Relaxed structures from a DFT study of Al on Ga's site at the prismatic stacking fault on (11-20) in GaN (P63mc)

They can include metastable forms and reference structures, such as a clean host or a free molecule. Learned potentials proposed many of the starting structures, and made any amorphous part.

A guest at one site (AlGa119N120), relaxed in r2SCAN:
240
Lattice="10.3685 0 0 0 11.0286 0 -2.5921 0 24.0629" pbc="T T T"
Ga -0.003 0.919 0.732
N 3.228 0.92 0.733
Ga 5.181 0.92 0.731
N 8.412 0.92 0.732
N 0.636 4.595 0.731
Ga 2.589 4.596 0.731
N 5.82 4.595 0.731
Ga 7.773 4.596 0.731
Ga -0.003 6.434 0.731
N 3.228 6.434 0.732
Ga 5.181 6.434 0.731
N 8.412 6.434 0.731
N 0.636 10.11 0.732
Ga 2.589 10.11 0.732
N 5.82 10.11 0.731
Ga 7.773 10.11 0.731
N 0.636 1.838 2.325
Ga 2.589 1.839 2.325
N 5.82 1.838 2.324
Ga 7.773 1.839 2.324
Ga -0.003 3.676 2.323
N 3.228 3.678 2.324
Ga 5.181 3.677 2.323
N 8.412 3.678 2.324
N 0.636 7.353 2.324
Ga 2.589 7.354 2.324
N 5.82 7.353 2.324
Ga 7.773 7.354 2.323
Ga -0.003 9.191 2.324
N 3.228 9.192 2.325
Ga 5.181 9.191 2.324
N 8.412 9.192 2.324
Ga -0.003 0.919 3.917
N 3.227 0.923 3.919
Ga 5.181 0.919 3.917
N 8.412 0.922 3.917
N 0.636 4.595 3.916
Ga 2.589 4.598 3.916
N 5.82 4.595 3.915
Ga 7.773 4.598 3.915
Ga -0.003 6.433 3.915
N 3.228 6.437 3.917
Ga 5.181 6.433 3.915
N 8.412 6.436 3.916
N 0.636 10.109 3.916
Ga 2.589 10.113 3.917
N 5.82 10.109 3.916
Ga 7.773 10.112 3.916
N 0.636 1.836 5.511
Ga 2.59 1.843 5.513
N 5.82 1.836 5.511
Ga 7.774 1.842 5.509
Ga -0.002 3.674 5.508
N 3.228 3.682 5.51
Ga 5.182 3.675 5.508
N 8.412 3.681 5.509
N 0.635 7.351 5.509
Ga 2.589 7.357 5.509
N 5.82 7.351 5.509
Ga 7.773 7.357 5.508
Ga -0.003 9.189 5.508
N 3.227 9.196 5.512
Ga 5.181 9.189 5.509
N 8.412 9.195 5.51
Ga -0.005 0.909 7.099
N 3.228 0.93 7.108
Ga 5.179 0.91 7.097
N 8.411 0.929 7.102
N 0.636 4.588 7.1
Ga 2.587 4.609 7.096
N 5.82 4.59 7.099
Ga 7.771 4.608 7.095
Ga -0.006 6.423 7.095
N 3.227 6.446 7.102
Ga 5.178 6.424 7.095
N 8.412 6.444 7.1
N 0.635 10.103 7.101
Ga 2.585 10.125 7.098
N 5.819 10.103 7.101
Ga 7.77 10.123 7.095
N 0.649 1.833 8.685
N 5.829 1.834 8.686
Ga 2.594 1.858 8.71
Ga 7.776 1.857 8.701
Ga -0.001 3.657 8.696
N 3.24 3.684 8.681
Ga 5.184 3.66 8.696
N 8.423 3.682 8.681
N 0.646 7.349 8.681
Ga 2.59 7.376 8.699
N 5.83 7.351 8.682
Ga 7.774 7.373 8.697
Ga -0.004 9.173 8.696
N 3.238 9.204 8.691
Ga 5.183 9.175 8.698
N 8.42 9.198 8.684
Ga 5.178 0.941 10.25
N 0.656 4.541 10.248
N 5.84 4.541 10.248
Ga 2.598 4.583 10.244
Ga 7.782 4.582 10.244
Ga 0.005 6.449 10.245
Ga 5.189 6.45 10.245
N 3.247 6.493 10.25
N 8.432 6.491 10.249
N 0.655 10.051 10.248
Ga 2.595 10.106 10.25
Ga 7.781 10.1 10.247
Ga 0.017 0.936 10.255
N 3.229 1.005 10.292
N 8.44 0.979 10.253
N 5.834 10.059 10.252
Al 2.606 0.905 12.09
Ga 7.783 0.936 12.098
N 0.713 0.967 12.094
N 5.844 0.979 12.093
N 3.248 4.54 12.092
N 8.431 4.539 12.093
Ga 0.005 4.581 12.097
Ga 5.19 4.581 12.097
Ga 2.596 6.447 12.098
Ga 7.782 6.448 12.098
N 0.654 6.489 12.094
N 5.84 6.49 12.094
Ga 0.012 10.097 12.099
N 3.235 10.102 12.112
Ga 5.185 10.102 12.101
N 8.437 10.057 12.095
Ga 0.013 1.848 13.634
N 3.223 1.806 13.613
Ga 5.171 1.855 13.642
Ga 2.592 3.642 13.636
Ga 7.776 3.653 13.644
Ga -0.002 7.37 13.646
Ga 5.183 7.371 13.645
Ga 2.591 9.177 13.648
Ga 7.776 9.173 13.644
N 8.434 1.831 13.657
N 0.647 3.678 13.657
N 5.829 3.677 13.659
N 8.422 7.348 13.66
N 3.239 7.352 13.657
N 0.647 9.193 13.663
N 5.829 9.197 13.658
N 0.638 0.925 15.241
Ga 2.589 0.908 15.233
N 5.819 0.928 15.238
Ga 7.772 0.908 15.243
Ga -0.005 4.603 15.244
N 3.227 4.58 15.233
Ga 5.178 4.605 15.245
N 8.412 4.586 15.24
N 0.636 6.438 15.241
Ga 2.587 6.418 15.242
N 5.819 6.44 15.241
Ga 7.771 6.42 15.246
Ga -0.005 10.12 15.248
N 3.229 10.101 15.246
Ga 5.179 10.121 15.248
N 8.411 10.101 15.242
Ga -0.002 1.84 16.831
N 3.228 1.833 16.824
Ga 5.182 1.841 16.831
N 8.412 1.834 16.831
N 0.636 3.678 16.832
Ga 2.59 3.672 16.83
N 5.82 3.679 16.832
Ga 7.774 3.673 16.833
N 3.227 7.346 16.83
N 8.412 7.348 16.832
Ga -0.002 7.353 16.833
Ga 5.181 7.354 16.833
N 0.636 9.192 16.833
Ga 2.589 9.186 16.834
N 5.821 9.192 16.833
Ga 7.774 9.187 16.834
N 0.636 0.92 18.424
Ga 2.59 0.917 18.421
N 5.82 0.92 18.424
Ga 7.774 0.917 18.425
N -1.956 4.593 18.425
Ga -0.003 4.595 18.425
N 3.228 4.592 18.423
Ga 5.181 4.596 18.425
N 0.636 6.434 18.426
Ga 2.589 6.431 18.425
N 5.82 6.434 18.426
Ga 7.774 6.431 18.426
N -1.956 10.107 18.426
Ga -0.003 10.11 18.426
N 3.228 10.107 18.426
Ga 5.181 10.11 18.426
N -1.956 1.837 20.017
Ga -0.002 1.838 20.017
N 3.228 1.836 20.014
Ga 5.181 1.838 20.017
N 0.636 3.676 20.017
Ga 2.589 3.675 20.016
N 5.82 3.676 20.017
Ga 7.774 3.675 20.018
N -1.956 7.351 20.018
Ga -0.003 7.352 20.018
N 3.228 7.351 20.017
Ga 5.181 7.352 20.018
N 0.636 9.191 20.018
Ga 2.589 9.19 20.018
N 5.82 9.191 20.018
Ga 7.774 9.19 20.018
N 0.636 0.919 21.61
Ga 2.589 0.919 21.608
N 5.82 0.919 21.61
Ga 7.774 0.919 21.61
N -1.956 4.595 21.61
Ga -0.003 4.595 21.61
N 3.228 4.594 21.609
Ga 5.181 4.595 21.609
N 0.636 6.433 21.61
Ga 2.589 6.433 21.609
N 5.82 6.434 21.61
Ga 7.774 6.433 21.61
N -1.956 10.109 21.61
Ga -0.003 10.11 21.61
N 3.228 10.109 21.61
Ga 5.181 10.11 21.61
N -1.956 1.838 23.202
Ga -0.003 1.838 23.202
N 3.228 1.838 23.201
Ga 5.181 1.838 23.202
N 0.636 3.677 23.202
Ga 2.589 3.676 23.201
N 5.82 3.677 23.202
Ga 7.774 3.676 23.202
N -1.956 7.352 23.202
Ga -0.003 7.353 23.202
N 3.228 7.352 23.202
Ga 5.181 7.353 23.202
N 0.636 9.191 23.203
Ga 2.589 9.191 23.202
N 5.82 9.191 23.202
Ga 7.774 9.191 23.202

A guest at one site (AlGa119N120), relaxed in r2SCAN:
240
Lattice="10.3685 0 0 0 11.0286 0 -2.5921 0 24.0629" pbc="T T T"
Ga -0.002 0.919 0.731
N 3.228 0.92 0.731
Ga 5.182 0.919 0.73
N 8.413 0.92 0.73
N 0.636 4.595 0.731
Ga 2.59 4.596 0.731
N 5.82 4.595 0.73
Ga 7.774 4.596 0.73
Ga -0.002 6.433 0.731
N 3.228 6.434 0.731
Ga 5.182 6.433 0.731
N 8.413 6.434 0.731
N 0.636 10.109 0.731
Ga 2.59 10.11 0.731
N 5.82 10.109 0.731
Ga 7.774 10.11 0.731
N 0.636 1.838 2.323
Ga 2.59 1.839 2.323
N 5.82 1.838 2.323
Ga 7.774 1.839 2.323
Ga -0.002 3.676 2.323
N 3.228 3.677 2.324
Ga 5.182 3.676 2.323
N 8.413 3.677 2.323
N 0.636 7.352 2.324
Ga 2.59 7.353 2.324
N 5.82 7.352 2.323
Ga 7.774 7.353 2.323
Ga -0.002 9.19 2.323
N 3.228 9.191 2.324
Ga 5.182 9.19 2.323
N 8.413 9.191 2.323
Ga -0.002 0.918 3.915
N 3.228 0.921 3.916
Ga 5.182 0.918 3.915
N 8.413 0.921 3.915
N 0.636 4.594 3.916
Ga 2.59 4.596 3.917
N 5.82 4.594 3.915
Ga 7.774 4.596 3.915
Ga -0.002 6.432 3.916
N 3.228 6.435 3.917
Ga 5.182 6.432 3.916
N 8.413 6.435 3.916
N 0.636 10.108 3.916
Ga 2.59 10.111 3.916
N 5.82 10.108 3.916
Ga 7.774 10.111 3.915
N 0.636 1.835 5.509
Ga 2.59 1.841 5.509
N 5.821 1.835 5.509
Ga 7.774 1.841 5.508
Ga -0.002 3.673 5.509
N 3.228 3.68 5.511
Ga 5.182 3.673 5.508
N 8.413 3.68 5.509
N 0.636 7.349 5.51
N 5.82 7.349 5.509
Ga 2.59 7.355 5.51
Ga 7.774 7.355 5.508
Ga -0.002 9.187 5.508
N 3.228 9.194 5.51
Ga 5.182 9.187 5.508
N 8.413 9.194 5.509
Ga -0.005 0.907 7.095
N 3.228 0.926 7.101
Ga 5.179 0.907 7.095
N 8.413 0.927 7.099
N 0.636 4.587 7.101
Ga 2.587 4.607 7.099
N 5.821 4.587 7.101
Ga 7.772 4.607 7.096
Ga -0.004 6.422 7.097
N 3.228 6.442 7.104
Ga 5.179 6.422 7.096
N 8.413 6.442 7.101
N 0.636 10.1 7.101
Ga 2.587 10.12 7.098
N 5.82 10.1 7.101
Ga 7.771 10.12 7.096
N 0.647 1.833 8.681
N 5.832 1.833 8.681
Ga 2.592 1.858 8.697
Ga 7.776 1.857 8.696
Ga 0 3.658 8.698
N 3.24 3.682 8.687
Ga 5.184 3.657 8.697
N 8.424 3.681 8.683
N 0.647 7.346 8.685
N 5.831 7.347 8.684
Ga 2.592 7.369 8.704
Ga 7.776 7.37 8.698
Ga 0 9.171 8.699
N 3.238 9.195 8.687
Ga 5.183 9.172 8.699
N 8.423 9.195 8.683
Ga 0.006 0.935 10.245
Ga 5.19 0.936 10.245
N 8.432 0.977 10.25
Ga 7.783 4.577 10.249
Ga 0.005 6.444 10.247
Ga 5.192 6.445 10.247
Ga 2.598 10.101 10.249
Ga 7.782 10.097 10.246
N 3.249 0.98 10.251
N 0.659 4.537 10.252
N 5.839 4.535 10.253
Ga 2.602 4.575 10.257
N 3.249 6.483 10.256
N 8.431 6.487 10.25
N 0.656 10.055 10.25
N 5.84 10.055 10.251
Ga 2.599 0.948 12.102
Ga 7.783 0.937 12.099
N 0.656 0.978 12.093
N 5.838 0.979 12.096
N 3.23 4.515 12.121
N 8.442 4.537 12.096
Ga 0.018 4.577 12.104
Ga 5.178 4.578 12.1
Ga 2.596 6.441 12.104
Ga 7.783 6.444 12.1
N 0.655 6.49 12.095
N 5.839 6.485 12.096
Ga 0.006 10.099 12.099
N 3.248 10.066 12.099
Ga 5.19 10.099 12.1
N 8.432 10.056 12.095
Ga 0.009 1.866 13.646
Ga 5.174 1.863 13.645
Al 2.597 3.661 13.642
Ga 7.776 3.659 13.645
Ga -0.002 7.372 13.646
Ga 5.184 7.372 13.646
Ga 2.59 9.175 13.645
Ga 7.775 9.173 13.646
N 8.431 1.838 13.66
N 3.222 1.882 13.66
N 0.701 3.682 13.66
N 5.835 3.682 13.659
N 8.422 7.348 13.661
N 3.24 7.35 13.659
N 0.646 9.197 13.661
N 5.831 9.196 13.66
N 0.637 0.929 15.242
Ga 2.588 0.918 15.241
N 5.818 0.93 15.238
Ga 7.772 0.911 15.244
Ga 0.005 4.604 15.239
N 3.213 4.566 15.199
Ga 5.17 4.605 15.241
N 8.42 4.586 15.239
N 0.637 6.442 15.241
Ga 2.588 6.414 15.241
N 5.818 6.438 15.242
Ga 7.772 6.419 15.246
Ga -0.005 10.124 15.246
N 3.228 10.11 15.239
Ga 5.179 10.124 15.246
N 8.412 10.104 15.242
Ga -0.002 1.842 16.833
N 3.229 1.836 16.832
Ga 5.182 1.842 16.833
N 8.412 1.836 16.832
N 0.637 3.68 16.831
Ga 2.591 3.675 16.821
N 5.818 3.682 16.828
Ga 7.775 3.675 16.83
N 3.228 7.347 16.826
N 8.412 7.35 16.831
Ga -0.002 7.355 16.832
Ga 5.182 7.355 16.832
N 0.636 9.194 16.831
Ga 2.59 9.189 16.829
N 5.819 9.194 16.831
Ga 7.774 9.188 16.833
N 0.636 0.921 18.425
Ga 2.589 0.918 18.423
N 5.82 0.921 18.424
Ga 7.774 0.918 18.425
N -1.957 4.594 18.424
Ga -0.003 4.597 18.423
N 3.228 4.594 18.416
Ga 5.182 4.598 18.423
N 0.636 6.436 18.425
Ga 2.589 6.433 18.422
N 5.82 6.436 18.425
Ga 7.774 6.433 18.425
N -1.956 10.108 18.425
Ga -0.002 10.111 18.425
N 3.228 10.107 18.423
Ga 5.181 10.111 18.425
N -1.956 1.838 20.017
Ga -0.002 1.839 20.017
N 3.228 1.838 20.015
Ga 5.182 1.839 20.017
N 0.636 3.678 20.016
Ga 2.59 3.677 20.012
N 5.82 3.678 20.015
Ga 7.774 3.676 20.016
N -1.956 7.352 20.017
Ga -0.003 7.353 20.017
N 3.228 7.352 20.015
Ga 5.182 7.353 20.017
N 0.636 9.192 20.017
Ga 2.589 9.19 20.016
N 5.82 9.192 20.017
Ga 7.774 9.191 20.017
N 0.636 0.92 21.609
Ga 2.59 0.92 21.608
N 5.82 0.92 21.609
Ga 7.774 0.919 21.609
N -1.956 4.595 21.609
Ga -0.002 4.596 21.609
N 3.228 4.595 21.606
Ga 5.182 4.596 21.608
N 0.636 6.434 21.609
Ga 2.589 6.433 21.608
N 5.82 6.434 21.609
Ga 7.774 6.434 21.609
N -1.956 10.11 21.61
Ga -0.003 10.11 21.609
N 3.228 10.11 21.609
Ga 5.182 10.11 21.609
N -1.956 1.838 23.202
Ga -0.002 1.839 23.202
N 3.228 1.838 23.201
Ga 5.182 1.839 23.201
N 0.636 3.677 23.201
Ga 2.59 3.677 23.2
N 5.82 3.677 23.201
Ga 7.774 3.677 23.201
N -1.956 7.352 23.202
Ga -0.002 7.353 23.202
N 3.228 7.352 23.201
Ga 5.182 7.353 23.201
N 0.636 9.191 23.202
Ga 2.59 9.191 23.201
N 5.82 9.191 23.201
Ga 7.774 9.191 23.202

A guest at one site (AlGa119N120), relaxed in r2SCAN:
240
Lattice="10.3685 0 0 0 11.0286 0 -2.5921 0 24.0629" pbc="T T T"
Ga -0.003 0.919 0.73
N 3.228 0.92 0.73
Ga 5.181 0.919 0.729
N 8.412 0.92 0.73
N 0.636 4.595 0.73
Ga 2.589 4.596 0.73
N 5.82 4.595 0.729
Ga 7.773 4.596 0.73
Ga -0.003 6.433 0.73
N 3.228 6.434 0.73
Ga 5.181 6.433 0.73
N 8.412 6.434 0.73
N 0.636 10.11 0.73
Ga 2.589 10.11 0.73
N 5.82 10.109 0.73
Ga 7.773 10.11 0.73
N 0.636 1.838 2.322
Ga 2.589 1.839 2.322
N 5.82 1.838 2.322
Ga 7.773 1.839 2.322
Ga -0.003 3.676 2.322
N 3.228 3.677 2.323
Ga 5.181 3.676 2.322
N 8.412 3.677 2.322
N 0.636 7.352 2.323
Ga 2.589 7.353 2.323
N 5.82 7.352 2.322
Ga 7.773 7.353 2.322
Ga -0.003 9.19 2.322
N 3.228 9.192 2.323
Ga 5.181 9.191 2.322
N 8.412 9.192 2.322
Ga -0.003 0.918 3.915
N 3.228 0.921 3.915
Ga 5.181 0.918 3.914
N 8.412 0.921 3.914
N 0.636 4.594 3.915
Ga 2.589 4.597 3.915
N 5.82 4.594 3.914
Ga 7.773 4.597 3.914
Ga -0.003 6.433 3.915
N 3.228 6.435 3.915
Ga 5.181 6.433 3.914
N 8.412 6.435 3.915
N 0.636 10.108 3.915
Ga 2.589 10.111 3.915
N 5.82 10.108 3.914
Ga 7.773 10.111 3.914
N 0.636 1.835 5.508
Ga 2.59 1.841 5.508
N 5.82 1.835 5.508
Ga 7.774 1.841 5.507
Ga -0.003 3.674 5.507
N 3.228 3.68 5.509
Ga 5.182 3.674 5.507
N 8.412 3.68 5.508
N 0.636 7.35 5.508
N 5.82 7.35 5.508
Ga 2.589 7.356 5.508
Ga 7.774 7.356 5.507
Ga -0.003 9.188 5.507
N 3.228 9.194 5.509
Ga 5.182 9.188 5.507
N 8.412 9.194 5.508
Ga -0.005 0.908 7.095
N 3.227 0.928 7.101
Ga 5.179 0.908 7.095
N 8.412 0.928 7.1
N 0.635 4.588 7.099
Ga 2.587 4.608 7.095
N 5.82 4.588 7.099
Ga 7.771 4.607 7.094
Ga -0.005 6.422 7.095
N 3.228 6.443 7.101
Ga 5.179 6.423 7.095
N 8.412 6.442 7.1
N 0.636 10.102 7.099
Ga 2.587 10.121 7.096
N 5.82 10.102 7.099
Ga 7.771 10.122 7.095
N 0.646 1.833 8.682
N 5.83 1.834 8.682
Ga 2.591 1.857 8.699
Ga 7.775 1.857 8.697
Ga -0.001 3.658 8.696
N 3.238 3.682 8.683
Ga 5.183 3.658 8.696
N 8.423 3.682 8.681
N 0.646 7.348 8.683
N 5.83 7.348 8.683
Ga 2.591 7.371 8.699
Ga 7.775 7.372 8.697
Ga -0.001 9.173 8.697
N 3.238 9.197 8.684
Ga 5.183 9.173 8.697
N 8.423 9.196 8.682
Ga 0.006 0.935 10.247
Ga 5.189 0.936 10.247
N 0.655 4.539 10.25
N 5.839 4.539 10.249
Ga 2.597 4.58 10.247
Ga 7.782 4.581 10.245
Ga 0.005 6.448 10.246
Ga 5.189 6.448 10.246
N 8.432 6.49 10.25
N 0.655 10.054 10.249
Ga 2.597 10.098 10.247
N 5.84 10.055 10.25
Ga 7.782 10.097 10.245
N 3.247 0.98 10.256
N 8.431 0.977 10.251
N 3.247 6.488 10.252
Ga 2.599 0.932 12.109
Ga 7.782 0.935 12.101
N 0.657 0.975 12.095
N 5.838 0.977 12.097
N 3.247 4.534 12.098
N 8.431 4.538 12.095
Ga 0.005 4.579 12.099
Ga 5.19 4.579 12.099
Ga 2.597 6.448 12.102
Ga 7.781 6.448 12.099
N 0.655 6.489 12.095
N 5.839 6.489 12.095
Ga 0.005 10.095 12.098
N 3.249 10.053 12.095
Ga 5.191 10.095 12.098
N 8.431 10.054 12.095
Ga 7.776 3.654 13.647
Ga -0.002 7.372 13.647
Ga 5.183 7.372 13.647
Ga 7.776 9.174 13.649
N 3.223 1.81 13.7
N 8.431 1.832 13.664
Ga 0.009 1.852 13.654
Ga 5.174 1.854 13.65
Ga 2.592 3.649 13.651
N 0.647 3.68 13.662
N 5.829 3.677 13.661
N 8.422 7.349 13.661
N 3.238 7.354 13.664
N 0.647 9.196 13.661
Ga 2.592 9.181 13.653
N 5.829 9.198 13.664
N 0.69 0.927 15.243
Al 2.592 0.909 15.247
N 5.824 0.927 15.242
Ga 7.772 0.908 15.247
Ga -0.006 4.607 15.247
N 3.229 4.588 15.242
Ga 5.179 4.607 15.247
N 8.411 4.587 15.243
N 0.635 6.442 15.243
Ga 2.586 6.422 15.247
N 5.82 6.441 15.243
Ga 7.771 6.422 15.248
Ga 0.005 10.13 15.248
N 3.211 10.149 15.243
Ga 5.169 10.126 15.247
N 8.421 10.105 15.243
Ga 0.008 1.837 16.827
N 3.212 1.813 16.793
Ga 5.172 1.839 16.83
N 8.421 1.833 16.83
N 0.637 3.679 16.832
Ga 2.591 3.664 16.829
N 5.818 3.675 16.832
Ga 7.774 3.67 16.833
Ga -0.003 7.357 16.834
N 3.228 7.356 16.83
Ga 5.182 7.357 16.833
N 8.412 7.351 16.833
N 0.637 9.194 16.833
Ga 2.591 9.197 16.828
N 5.818 9.196 16.829
Ga 7.774 9.19 16.831
N 0.637 0.92 18.425
Ga 2.59 0.918 18.415
N 5.818 0.922 18.422
Ga 7.774 0.919 18.423
N -1.957 4.594 18.425
Ga -0.003 4.596 18.424
N 3.227 4.591 18.42
Ga 5.181 4.596 18.424
N 0.636 6.434 18.425
Ga 2.589 6.432 18.422
N 5.819 6.435 18.424
Ga 7.773 6.432 18.425
N -1.957 10.109 18.425
Ga -0.003 10.111 18.426
N 3.229 10.109 18.425
Ga 5.182 10.111 18.425
N -1.957 1.838 20.016
Ga -0.003 1.839 20.015
N 3.228 1.838 20.009
Ga 5.181 1.839 20.015
N 0.635 3.677 20.016
Ga 2.589 3.676 20.015
N 5.82 3.677 20.017
Ga 7.773 3.676 20.017
N -1.956 7.352 20.017
Ga -0.003 7.352 20.017
N 3.228 7.351 20.015
Ga 5.181 7.353 20.017
N 0.636 9.191 20.017
Ga 2.589 9.19 20.015
N 5.82 9.191 20.016
Ga 7.774 9.19 20.017
N 0.636 0.92 21.608
Ga 2.589 0.919 21.604
N 5.82 0.92 21.608
Ga 7.773 0.919 21.608
N -1.957 4.595 21.609
Ga -0.003 4.595 21.609
N 3.228 4.595 21.607
Ga 5.181 4.596 21.609
N 0.636 6.434 21.609
Ga 2.589 6.433 21.608
N 5.82 6.434 21.609
Ga 7.773 6.433 21.609
N -1.956 10.109 21.609
Ga -0.003 10.11 21.609
N 3.228 10.109 21.608
Ga 5.181 10.11 21.608
N -1.956 1.838 23.2
Ga -0.003 1.838 23.2
N 3.228 1.838 23.198
Ga 5.181 1.838 23.2
N 0.636 3.677 23.201
Ga 2.589 3.676 23.2
N 5.82 3.677 23.201
Ga 7.773 3.676 23.201
N -1.956 7.352 23.201
Ga -0.003 7.353 23.201
N 3.228 7.352 23.2
Ga 5.181 7.353 23.201
N 0.636 9.191 23.201
Ga 2.589 9.191 23.2
N 5.82 9.191 23.201
Ga 7.773 9.191 23.201

A guest at one site (AlGa119N120), relaxed in r2SCAN:
240
Lattice="10.3685 0 0 0 11.0286 0 -2.5921 0 24.0629" pbc="T T T"
Ga -0.003 0.919 0.73
N 3.228 0.92 0.73
Ga 5.182 0.919 0.729
N 8.412 0.92 0.73
N 0.636 4.595 0.73
Ga 2.59 4.596 0.73
N 5.82 4.595 0.727
Ga 7.774 4.596 0.729
Ga -0.003 6.433 0.73
N 3.228 6.434 0.73
Ga 5.181 6.433 0.729
N 8.412 6.434 0.73
N 0.636 10.109 0.73
Ga 2.589 10.11 0.73
N 5.82 10.109 0.729
Ga 7.774 10.11 0.73
N 0.636 1.838 2.323
Ga 2.589 1.839 2.322
N 5.82 1.838 2.322
Ga 7.774 1.839 2.322
Ga -0.003 3.676 2.322
N 3.228 3.677 2.322
Ga 5.182 3.676 2.321
N 8.412 3.677 2.322
N 0.636 7.352 2.323
Ga 2.589 7.353 2.322
N 5.82 7.352 2.322
Ga 7.774 7.353 2.322
Ga -0.003 9.19 2.322
N 3.228 9.191 2.323
Ga 5.182 9.19 2.322
N 8.412 9.191 2.322
Ga -0.003 0.918 3.914
N 3.228 0.921 3.915
Ga 5.181 0.918 3.914
N 8.412 0.921 3.914
N 0.636 4.594 3.915
Ga 2.589 4.597 3.915
N 5.82 4.594 3.914
Ga 7.774 4.597 3.914
Ga -0.003 6.432 3.914
N 3.228 6.435 3.915
Ga 5.181 6.432 3.914
N 8.412 6.435 3.914
N 0.636 10.108 3.915
Ga 2.589 10.111 3.915
N 5.82 10.108 3.914
Ga 7.774 10.111 3.914
N 0.636 1.835 5.508
Ga 2.59 1.841 5.507
N 5.82 1.835 5.508
Ga 7.774 1.841 5.507
Ga -0.002 3.673 5.507
N 3.228 3.68 5.509
Ga 5.182 3.673 5.507
N 8.412 3.68 5.508
N 0.636 7.349 5.508
N 5.82 7.349 5.508
Ga 2.59 7.355 5.507
Ga 7.774 7.355 5.507
Ga -0.002 9.188 5.507
N 3.228 9.194 5.508
Ga 5.182 9.188 5.507
N 8.412 9.194 5.508
Ga -0.005 0.908 7.095
N 3.228 0.927 7.1
Ga 5.179 0.908 7.094
N 8.412 0.928 7.099
N 0.636 4.587 7.1
Ga 2.587 4.607 7.096
N 5.82 4.587 7.099
Ga 7.771 4.607 7.095
Ga -0.005 6.422 7.095
N 3.228 6.442 7.1
Ga 5.179 6.422 7.094
N 8.412 6.442 7.099
N 0.636 10.101 7.099
Ga 2.587 10.121 7.095
N 5.82 10.101 7.099
Ga 7.771 10.121 7.094
N 0.647 1.833 8.682
N 5.831 1.833 8.682
Ga 2.591 1.856 8.697
Ga 7.775 1.857 8.696
Ga -0.001 3.658 8.697
N 3.238 3.682 8.685
Ga 5.183 3.658 8.697
N 8.423 3.682 8.682
N 0.647 7.347 8.682
N 5.831 7.347 8.682
Ga 2.591 7.37 8.698
Ga 7.775 7.371 8.696
Ga -0.001 9.172 8.696
N 3.239 9.195 8.682
Ga 5.183 9.172 8.696
N 8.423 9.196 8.682
Ga 0.006 0.933 10.245
Ga 5.19 0.934 10.245
N 8.432 0.975 10.249
Ga 7.782 4.581 10.246
Ga 0.005 6.448 10.246
Ga 5.19 6.448 10.246
N 8.432 6.49 10.249
N 0.655 10.053 10.25
Ga 2.598 10.095 10.246
N 5.84 10.053 10.25
Ga 7.782 10.095 10.245
N 3.248 0.975 10.25
N 0.656 4.539 10.251
N 5.839 4.539 10.251
Ga 2.598 4.58 10.25
N 3.247 6.489 10.252
Ga 2.598 0.934 12.1
Ga 7.782 0.934 12.099
N 0.656 0.975 12.095
N 5.84 0.976 12.095
N 3.247 4.542 12.103
N 8.431 4.54 12.096
Ga 0.005 4.581 12.101
Ga 5.19 4.583 12.101
Ga 2.597 6.449 12.102
Ga 7.782 6.449 12.099
N 0.655 6.491 12.095
N 5.84 6.491 12.095
Ga 0.006 10.095 12.099
N 3.247 10.052 12.096
Ga 5.19 10.095 12.099
N 8.432 10.053 12.095
Ga -0.001 1.857 13.647
Ga 5.184 1.858 13.647
Ga -0.001 7.371 13.649
Ga 5.183 7.371 13.649
Ga 7.775 9.173 13.648
N 3.24 1.834 13.662
N 8.423 1.834 13.662
N 0.648 3.681 13.663
Ga 2.593 3.66 13.658
N 5.829 3.683 13.666
Ga 7.776 3.659 13.65
N 3.238 7.345 13.668
N 8.422 7.348 13.663
N 0.647 9.196 13.663
Ga 2.591 9.173 13.652
N 5.83 9.196 13.663
N 0.637 0.929 15.243
N 5.818 0.93 15.247
N 8.421 4.586 15.246
N 0.637 6.441 15.244
N 5.818 6.438 15.244
Ga 7.772 6.419 15.249
Ga -0.005 10.124 15.249
N 3.228 10.109 15.247
Ga 5.179 10.123 15.249
N 8.412 10.104 15.244
Ga 2.588 0.917 15.254
Ga 7.772 0.911 15.251
Ga 0.005 4.603 15.256
N 3.213 4.566 15.284
Ga 5.17 4.605 15.253
Ga 2.588 6.414 15.254
Ga 5.173 1.847 16.835
N 8.421 1.839 16.834
Ga 0.008 1.85 16.835
N 3.212 1.882 16.834
N 0.691 3.68 16.834
Al 2.595 3.674 16.835
N 5.825 3.68 16.834
Ga 7.775 3.674 16.835
N 8.412 7.35 16.834
Ga -0.002 7.356 16.835
N 3.229 7.352 16.834
Ga 5.183 7.356 16.835
N 0.636 9.195 16.834
Ga 2.589 9.189 16.835
N 5.821 9.194 16.834
Ga 7.774 9.188 16.835
N 0.637 0.922 18.426
Ga 2.591 0.927 18.421
N 5.819 0.923 18.423
Ga 7.774 0.921 18.424
N -1.948 4.593 18.424
Ga 0.008 4.593 18.419
N 3.212 4.572 18.386
Ga 5.172 4.595 18.422
N 0.637 6.435 18.426
Ga 2.591 6.424 18.421
N 5.818 6.431 18.426
Ga 7.774 6.429 18.426
N -1.957 10.11 18.426
Ga -0.003 10.113 18.426
N 3.228 10.116 18.423
Ga 5.182 10.113 18.425
N -1.957 1.839 20.017
Ga -0.003 1.839 20.018
N 3.229 1.838 20.017
Ga 5.182 1.839 20.017
N 0.637 3.677 20.017
Ga 2.591 3.677 20.007
N 5.819 3.679 20.014
Ga 7.774 3.677 20.015
N 3.228 7.349 20.012
N -1.957 7.352 20.017
Ga -0.003 7.353 20.016
Ga 5.182 7.352 20.017
N 0.636 9.191 20.017
Ga 2.59 9.19 20.014
N 5.82 9.191 20.016
Ga 7.774 9.19 20.017
N 0.636 0.919 21.609
Ga 2.589 0.919 21.607
N 5.821 0.919 21.609
Ga 7.774 0.919 21.609
N -1.957 4.595 21.608
Ga -0.003 4.596 21.607
N 3.228 4.595 21.601
Ga 5.182 4.596 21.607
N 0.636 6.434 21.609
Ga 2.589 6.434 21.607
N 5.82 6.434 21.609
Ga 7.774 6.434 21.609
N -1.956 10.109 21.609
Ga -0.002 10.11 21.609
N 3.228 10.108 21.607
Ga 5.181 10.11 21.609
N -1.956 1.838 23.201
Ga -0.003 1.839 23.201
N 3.228 1.838 23.2
Ga 5.181 1.838 23.201
N 0.636 3.677 23.2
Ga 2.59 3.676 23.196
N 5.82 3.677 23.2
Ga 7.774 3.676 23.2
N -1.956 7.352 23.201
Ga -0.003 7.353 23.201
N 3.228 7.352 23.199
Ga 5.181 7.353 23.201
N 0.636 9.191 23.201
Ga 2.589 9.19 23.2
N 5.82 9.191 23.201
Ga 7.774 9.191 23.201
